Relaxed crystal structures

Li2CaTa2O7 (Cmcm), relaxed in r2SCAN:
{"group": "Cmcm", "cell": {"a": 18.082, "b": 5.511, "c": 5.528}, "sites": [["Li", "8e", 0.2371, 0, 0], ["Ca", "4c", 0, 0.2499, 0.25], ["Ta", "8g", 0.1127, 0.7461, 0.25], ["O", "4c", 0, 0.831, 0.25], ["O", "8e", 0.1197, 0, 0], ["O", "8e", 0.4158, 0, 0], ["O", "8g", 0.2147, 0.696, 0.25]]}

Li2SrTa2O7 (Cmcm), relaxed in r2SCAN:
{"group": "Cmcm", "cell": {"a": 18.1, "b": 5.586, "c": 5.576}, "sites": [["Li", "8e", 0.2402, 0, 0], ["Sr", "4c", 0, 0.245, 0.25], ["Ta", "8g", 0.1155, 0.7464, 0.25], ["O", "4c", 0, 0.7907, 0.25], ["O", "8e", 0.1149, 0, 0], ["O", "8e", 0.4043, 0, 0], ["O", "8g", 0.2182, 0.7205, 0.25]]}

Li2BaTa2O7 (I4/mmm), relaxed in r2SCAN:
{"group": "I4/mmm", "cell": {"a": 3.988, "c": 18.16}, "sites": [["Li", "4d", 0, 0.5, 0.25], ["Ba", "2b", 0, 0, 0.5], ["Ta", "4e", 0, 0, 0.1189], ["O", "2a", 0, 0, 0], ["O", "8g", 0, 0.5, 0.1106], ["O", "4e", 0, 0, 0.2213]]}

NaLiTa2O6 (R3), relaxed in r2SCAN:
{"group": "R3", "cell": {"a": 5.336, "c": 13.754}, "sites": [["Li", "3a", 0, 0, 0.272], ["Na", "3a", 0, 0, 0.7485], ["Ta", "3a", 0, 0, -0.0167], ["Ta", "3a", 0, 0, 0.4864], ["O", "9b", -0.0039, -0.3967, 0.2233], ["O", "9b", 0.4259, 0.01, 0.7211]]}

NaLiTa2O6 (Pmn21), relaxed in r2SCAN:
{"group": "Pmn2_1", "cell": {"a": 7.652, "b": 5.542, "c": 5.325}, "sites": [["Li", "2a", 0, 0.6515, 0], ["Na", "2a", 0, 0.2936, 0.4988], ["Ta", "4b", 0.2543, 0.2421, -0.0067], ["O", "2a", 0, 0.2543, 0.0602], ["O", "2a", 0, 0.7232, 0.3748], ["O", "4b", 0.2071, 0.0448, 0.6829], ["O", "4b", 0.2012, 0.5472, 0.7787]]}

NaLiTa2O6 (Immm), relaxed in r2SCAN:
{"group": "Immm", "cell": {"a": 7.657, "b": 7.613, "c": 7.66}, "sites": [["Na", "2a", 0, 0, 0], ["Na", "2b", 0, 0.5, 0.5], ["Li", "2c", 0.5, 0.5, 0], ["Li", "2d", 0.5, 0, 0.5], ["Ta", "8k", 0.25, 0.25, 0.25], ["O", "8l", 0, 0.3044, 0.2055], ["O", "8m", 0.1894, 0, 0.2943], ["O", "8n", 0.2802, 0.1996, 0]]}

NaLi2AgTa4O12 (Immm), relaxed in r2SCAN:
{"group": "Immm", "cell": {"a": 7.642, "b": 7.7, "c": 7.744}, "sites": [["Na", "2a", 0, 0, 0], ["Ag", "2b", 0, 0.5, 0.5], ["Li", "2c", 0.5, 0.5, 0], ["Li", "2d", 0.5, 0, 0.5], ["Ta", "8k", 0.25, 0.25, 0.25], ["O", "8l", 0, 0.2982, 0.1964], ["O", "8m", 0.1922, 0, 0.2774], ["O", "8n", 0.2903, 0.2202, 0]]}

NaLiTa2O6 (Immm), relaxed in PBEsol:
{"group": "Immm", "cell": {"a": 7.652, "b": 7.608, "c": 7.662}, "sites": [["Na", "2a", 0, 0, 0], ["Na", "2b", 0, 0.5, 0.5], ["Li", "2c", 0.5, 0.5, 0], ["Li", "2d", 0.5, 0, 0.5], ["Ta", "8k", 0.25, 0.25, 0.25], ["O", "8l", 0, 0.3047, 0.2055], ["O", "8m", 0.1892, 0, 0.2943], ["O", "8n", 0.28, 0.2, 0]]}

LiGeTaO5 (C2/c), relaxed in r2SCAN:
{"group": "C2/c", "cell": {"a": 7.599, "b": 8.103, "c": 7.492, "beta": 119.59}, "sites": [["Li", "4e", 0, 0.1922, 0.25], ["Ta", "4b", 0.5, 0, 0.5], ["Ge", "4e", 0, 0.1388, 0.75], ["O", "4e", 0.5, 0.0675, 0.75], ["O", "8f", 0.1985, -0.0038, 0.8487], ["O", "8f", 0.5015, 0.2381, 0.442]]}

LiTaWO6 (C2/m), relaxed in r2SCAN:
{"group": "I2/m", "cell": {"a": 7.457, "b": 7.472, "c": 7.465, "beta": 89.79}, "sites": [["Li", "2c", 0.5, 0.5, 0], ["Li", "2b", 0, 0.5, 0], ["Ta", "4e", 0.25, 0.25, 0.25], ["W", "4f", 0.25, 0.25, 0.75], ["O", "8j", -0.0054, 0.301, 0.1939], ["O", "8j", 0.2953, 0.2042, -0.0065], ["O", "4i", 0.1906, 0, 0.3025], ["O", "4i", 0.1936, 0, 0.7054]]}

NaLiTa2O6 (I4/mmm), relaxed in r2SCAN:
{"group": "I4/mmm", "cell": {"a": 7.708, "c": 7.584}, "sites": [["Li", "2a", 0, 0, 0], ["Li", "2b", 0, 0, 0.5], ["Na", "4c", 0, 0.5, 0], ["Ta", "8f", 0.25, 0.25, 0.25], ["O", "8h", 0.1944, 0.1944, 0], ["O", "16n", 0, 0.2544, 0.3061]]}
